Relaxed crystal structures

Gd2Mo3O12 (P-421m), relaxed in r2SCAN:
{"group": "P-42_1m", "cell": {"a": 7.437, "c": 10.67}, "sites": [["Gd", "4e", 0.1875, 0.6875, 0.2615], ["Mo", "2a", 0, 0, 0], ["Mo", "4e", 0.2076, 0.7076, 0.6445], ["O", "4e", 0.1952, 0.6952, 0.4807], ["O", "4e", 0.3726, 0.8726, 0.6899], ["O", "8f", 0.0019, 0.2255, 0.7038], ["O", "8f", 0.0404, 0.8113, 0.0958]]}

ScCrO3 (R-3), relaxed in r2SCAN:
{"group": "R-3", "cell": {"a": 5.152, "c": 13.922}, "sites": [["Sc", "6c", 0, 0, 0.3604], ["Cr", "6c", 0, 0, 0.1557], ["O", "18f", 0.3073, 0.0133, 0.2468]]}
